Relaxed structures from a DFT study of MoBr4 adsorbed on Mo(110) precovered with 23.2 B per nm²

They can include metastable forms and reference structures, such as a clean host or a free molecule. Learned potentials proposed many of the starting structures, and made any amorphous part.

A slab (B26Br4Mo65, net moment 1.7 μB), relaxed in rev-vdW-DF2 with the first 32 atoms held:
95
Lattice="10.9074 0 0 -3.6358 10.2836 0 0 0 27.5" pbc="T T F"
Mo 0 0 6
Mo 2.727 0 6
Mo 5.454 0 6
Mo 8.181 0 6
Mo -0.909 2.571 6
Mo 1.818 2.571 6
Mo 4.545 2.571 6
Mo 7.272 2.571 6
Mo -1.818 5.142 6
Mo 0.909 5.142 6
Mo 3.636 5.142 6
Mo 6.363 5.142 6
Mo -2.727 7.713 6
Mo 0 7.713 6
Mo 2.727 7.713 6
Mo 5.454 7.713 6
Mo 0.909 1.285 8.226
Mo 3.636 1.285 8.226
Mo 6.363 1.285 8.226
Mo 9.089 1.285 8.226
Mo 0 3.856 8.226
Mo 2.727 3.856 8.226
Mo 5.454 3.856 8.226
Mo 8.181 3.856 8.226
Mo -0.909 6.427 8.226
Mo 1.818 6.427 8.226
Mo 4.545 6.427 8.226
Mo 7.272 6.427 8.226
Mo -1.818 8.998 8.226
Mo 0.909 8.998 8.226
Mo 3.636 8.998 8.226
Mo 6.363 8.998 8.226
Mo 4.555 2.591 10.32
Mo 6.347 5.125 10.32
Mo -2.71 7.729 10.319
Mo -0.919 10.262 10.319
Mo 10.891 0.011 10.525
Mo 1.753 2.601 10.472
Mo 7.288 2.559 10.527
Mo -1.768 5.091 10.475
Mo 0.891 5.117 10.533
Mo 3.585 5.178 10.476
Mo 0.051 7.677 10.477
Mo 2.745 7.738 10.533
Mo 5.404 7.764 10.472
Mo 1.883 10.254 10.475
Mo 8.191 0.014 10.6
Mo 9.989 2.557 10.6
Mo 3.632 1.284 12.282
Mo 7.272 6.431 12.282
Mo 5.318 3.952 12.501
Mo -1.681 8.902 12.506
Mo 1.819 6.426 12.691
Mo 1.01 1.187 12.816
Mo 6.258 1.384 12.825
Mo 2.779 3.72 12.819
Mo 8.053 3.923 12.825
Mo -1.055 6.431 12.817
Mo 4.691 6.423 12.818
Mo 6.489 8.936 12.817
Mo 0.857 9.134 12.817
Mo 9.094 1.282 12.95
Mo -0.009 3.838 12.905
Mo 3.65 9.012 12.905
B 2.705 0.116 14.072
B 4.564 2.458 14.068
B 6.475 5.162 14.068
B 8.064 7.695 14.072
B 6.299 3.258 14.339
B 3.131 5.498 14.27
B 0.511 7.351 14.272
B -2.666 9.598 14.338
B 4.38 0.709 14.392
B 2.891 1.865 14.402
B 8.063 5.918 14.392
B 6.477 6.936 14.402
B 10.512 0.28 14.541
B 7.67 2.289 14.527
B 1.419 2.834 14.515
B 1.618 4.686 14.521
B -1.435 4.853 14.505
B 0.238 5.662 14.53
B 3.393 7.196 14.521
B 5.072 8.001 14.515
B 2.012 8.172 14.53
B 2.218 10.019 14.505
B 7.477 0.474 14.567
B -0.198 2.094 14.578
B 9.317 3.076 14.567
B 5.231 9.772 14.578
Br 4.22 4.725 17.099
Br 5.84 1.168 17.652
Br 8.114 4.392 17.652
Mo 5.974 3.488 18.132
Br 5.645 3.72 20.477

A slab (B26Br4Mo65, net moment 1.7 μB), relaxed in rev-vdW-DF2 with the first 32 atoms held:
95
Lattice="10.9074 0 0 -3.6358 10.2836 0 0 0 27.5" pbc="T T F"
Mo 0 0 6
Mo 2.727 0 6
Mo 5.454 0 6
Mo 8.181 0 6
Mo -0.909 2.571 6
Mo 1.818 2.571 6
Mo 4.545 2.571 6
Mo 7.272 2.571 6
Mo -1.818 5.142 6
Mo 0.909 5.142 6
Mo 3.636 5.142 6
Mo 6.363 5.142 6
Mo -2.727 7.713 6
Mo 0 7.713 6
Mo 2.727 7.713 6
Mo 5.454 7.713 6
Mo 0.909 1.285 8.226
Mo 3.636 1.285 8.226
Mo 6.363 1.285 8.226
Mo 9.089 1.285 8.226
Mo 0 3.856 8.226
Mo 2.727 3.856 8.226
Mo 5.454 3.856 8.226
Mo 8.181 3.856 8.226
Mo -0.909 6.427 8.226
Mo 1.818 6.427 8.226
Mo 4.545 6.427 8.226
Mo 7.272 6.427 8.226
Mo -1.818 8.998 8.226
Mo 0.909 8.998 8.226
Mo 3.636 8.998 8.226
Mo 6.363 8.998 8.226
Mo 4.554 2.59 10.32
Mo 6.346 5.124 10.318
Mo -2.709 7.731 10.318
Mo -0.919 10.263 10.32
Mo 10.89 0.012 10.526
Mo 1.753 2.601 10.472
Mo 7.29 2.558 10.526
Mo -1.768 5.09 10.474
Mo 0.891 5.117 10.533
Mo 3.585 5.178 10.477
Mo 0.051 7.677 10.477
Mo 2.745 7.738 10.533
Mo 5.403 7.764 10.473
Mo 1.882 10.253 10.473
Mo 8.19 0.014 10.602
Mo 9.988 2.557 10.602
Mo 3.635 1.284 12.285
Mo 7.273 6.429 12.275
Mo 5.32 3.949 12.498
Mo -1.681 8.903 12.505
Mo 1.818 6.428 12.691
Mo 1.009 1.187 12.816
Mo 6.261 1.383 12.814
Mo 2.78 3.721 12.82
Mo 8.053 3.921 12.825
Mo -1.054 6.433 12.818
Mo 4.69 6.421 12.824
Mo 6.49 8.934 12.819
Mo 0.855 9.136 12.821
Mo -0.008 3.839 12.905
Mo 3.641 9.015 12.908
Mo 9.089 1.284 12.958
B 2.703 0.117 14.073
B 4.566 2.457 14.068
B 6.474 5.163 14.062
B 8.066 7.694 14.068
B 6.301 3.255 14.332
B 3.128 5.498 14.269
B 0.508 7.353 14.273
B -2.666 9.598 14.34
B 4.379 0.709 14.403
B 2.891 1.865 14.403
B 8.065 5.916 14.384
B 6.476 6.938 14.382
B 10.511 0.28 14.542
B 7.666 2.289 14.537
B 1.418 2.834 14.517
B 1.615 4.685 14.521
B -1.435 4.852 14.505
B 0.236 5.663 14.531
B 3.386 7.197 14.516
B 5.069 8.005 14.501
B 2.008 8.174 14.534
B 2.215 10.024 14.519
B 7.468 0.476 14.58
B -0.198 2.095 14.58
B 9.316 3.078 14.571
B 5.228 9.776 14.573
Br 4.214 4.5 17.096
Br 8.027 4.35 17.69
Br 6.113 7.769 17.789
Mo 6.022 5.453 18.307
Br 5.646 5.166 20.639

A slab (B26Br4Mo65, net moment 1.8 μB), relaxed in rev-vdW-DF2 with the first 32 atoms held:
95
Lattice="10.9074 0 0 -3.6358 10.2836 0 0 0 27.5" pbc="T T F"
Mo 0 0 6
Mo 2.727 0 6
Mo 5.454 0 6
Mo 8.181 0 6
Mo -0.909 2.571 6
Mo 1.818 2.571 6
Mo 4.545 2.571 6
Mo 7.272 2.571 6
Mo -1.818 5.142 6
Mo 0.909 5.142 6
Mo 3.636 5.142 6
Mo 6.363 5.142 6
Mo -2.727 7.713 6
Mo 0 7.713 6
Mo 2.727 7.713 6
Mo 5.454 7.713 6
Mo 0.909 1.285 8.226
Mo 3.636 1.285 8.226
Mo 6.363 1.285 8.226
Mo 9.089 1.285 8.226
Mo 0 3.856 8.226
Mo 2.727 3.856 8.226
Mo 5.454 3.856 8.226
Mo 8.181 3.856 8.226
Mo -0.909 6.427 8.226
Mo 1.818 6.427 8.226
Mo 4.545 6.427 8.226
Mo 7.272 6.427 8.226
Mo -1.818 8.998 8.226
Mo 0.909 8.998 8.226
Mo 3.636 8.998 8.226
Mo 6.363 8.998 8.226
Mo 4.554 2.592 10.322
Mo 6.346 5.125 10.321
Mo -2.71 7.729 10.319
Mo -0.918 10.264 10.319
Mo 10.89 0.012 10.524
Mo 1.753 2.601 10.472
Mo 7.288 2.56 10.525
Mo -1.767 5.091 10.473
Mo 0.891 5.116 10.535
Mo 3.586 5.177 10.476
Mo 0.051 7.676 10.478
Mo 2.747 7.739 10.531
Mo 5.405 7.764 10.472
Mo 1.883 10.254 10.472
Mo 8.191 0.014 10.601
Mo 9.989 2.557 10.602
Mo 3.636 1.284 12.286
Mo 7.272 6.426 12.284
Mo 5.313 3.954 12.509
Mo -1.685 8.906 12.5
Mo 1.826 6.431 12.689
Mo 1.009 1.187 12.812
Mo 6.262 1.385 12.813
Mo 2.776 3.713 12.815
Mo 8.049 3.915 12.81
Mo -1.054 6.435 12.822
Mo 4.698 6.427 12.817
Mo 6.491 8.937 12.816
Mo 0.855 9.135 12.819
Mo -0.008 3.839 12.92
Mo 3.648 9.015 12.909
Mo 9.09 1.284 12.96
B 2.705 0.113 14.068
B 4.568 2.453 14.072
B 6.48 5.159 14.072
B 8.068 7.694 14.065
B 6.301 3.257 14.339
B 3.134 5.497 14.264
B 0.514 7.354 14.267
B -2.665 9.601 14.334
B 4.381 0.705 14.405
B 2.893 1.86 14.406
B 8.067 5.918 14.397
B 6.482 6.937 14.402
B 10.513 0.281 14.543
B 7.667 2.29 14.539
B 1.422 2.827 14.521
B 1.633 4.68 14.527
B -1.441 4.85 14.496
B 0.26 5.663 14.506
B 3.401 7.192 14.52
B 5.076 8.002 14.517
B 2.021 8.17 14.513
B 2.218 10.022 14.515
B 7.47 0.474 14.576
B -0.196 2.093 14.582
B 9.312 3.075 14.561
B 5.23 9.771 14.578
Br -0.999 8.462 17.17
Br -0.988 4.612 17.717
Br 2.394 6.607 17.845
Mo 0.07 6.655 18.297
Br -0.219 6.999 20.634

A slab (B26Br4Mo65, net moment 1.7 μB), relaxed in rev-vdW-DF2 with the first 32 atoms held:
95
Lattice="10.9074 0 0 -3.6358 10.2836 0 0 0 27.5" pbc="T T F"
Mo 0 0 6
Mo 2.727 0 6
Mo 5.454 0 6
Mo 8.181 0 6
Mo -0.909 2.571 6
Mo 1.818 2.571 6
Mo 4.545 2.571 6
Mo 7.272 2.571 6
Mo -1.818 5.142 6
Mo 0.909 5.142 6
Mo 3.636 5.142 6
Mo 6.363 5.142 6
Mo -2.727 7.713 6
Mo 0 7.713 6
Mo 2.727 7.713 6
Mo 5.454 7.713 6
Mo 0.909 1.285 8.226
Mo 3.636 1.285 8.226
Mo 6.363 1.285 8.226
Mo 9.089 1.285 8.226
Mo 0 3.856 8.226
Mo 2.727 3.856 8.226
Mo 5.454 3.856 8.226
Mo 8.181 3.856 8.226
Mo -0.909 6.427 8.226
Mo 1.818 6.427 8.226
Mo 4.545 6.427 8.226
Mo 7.272 6.427 8.226
Mo -1.818 8.998 8.226
Mo 0.909 8.998 8.226
Mo 3.636 8.998 8.226
Mo 6.363 8.998 8.226
Mo 4.556 2.591 10.32
Mo 6.347 5.125 10.32
Mo -2.71 7.73 10.319
Mo -0.919 10.262 10.319
Mo 10.891 0.011 10.525
Mo 1.753 2.601 10.472
Mo 7.288 2.559 10.528
Mo -1.768 5.091 10.475
Mo 0.891 5.117 10.533
Mo 3.585 5.178 10.476
Mo 0.051 7.677 10.478
Mo 2.745 7.738 10.533
Mo 5.404 7.764 10.472
Mo 1.883 10.254 10.475
Mo 8.191 0.014 10.6
Mo 9.989 2.557 10.6
Mo 3.632 1.284 12.281
Mo 7.272 6.432 12.281
Mo 5.319 3.952 12.5
Mo -1.682 8.902 12.505
Mo 1.82 6.426 12.692
Mo 1.01 1.187 12.817
Mo 6.257 1.384 12.827
Mo 2.78 3.72 12.819
Mo 8.053 3.923 12.827
Mo -1.055 6.432 12.817
Mo 4.691 6.423 12.819
Mo 6.489 8.936 12.817
Mo 0.856 9.134 12.817
Mo 9.095 1.282 12.948
Mo -0.008 3.838 12.904
Mo 3.65 9.012 12.904
B 2.705 0.116 14.071
B 4.563 2.459 14.068
B 6.474 5.162 14.068
B 8.064 7.695 14.071
B 6.298 3.259 14.341
B 3.133 5.498 14.271
B 0.511 7.351 14.272
B -2.666 9.598 14.338
B 4.38 0.709 14.39
B 2.891 1.865 14.401
B 8.063 5.918 14.39
B 6.477 6.937 14.401
B 10.512 0.28 14.541
B 7.67 2.289 14.526
B 1.419 2.835 14.515
B 1.618 4.686 14.521
B -1.434 4.853 14.503
B 0.237 5.662 14.53
B 3.393 7.196 14.521
B 5.072 8.001 14.515
B 2.012 8.172 14.53
B 2.218 10.018 14.503
B 7.478 0.474 14.565
B -0.198 2.094 14.578
B 9.317 3.075 14.565
B 5.232 9.772 14.578
Br 4.227 4.73 17.077
Br 5.847 1.154 17.631
Br 8.138 4.393 17.632
Mo 5.993 3.48 18.076
Br 5.668 3.71 20.422
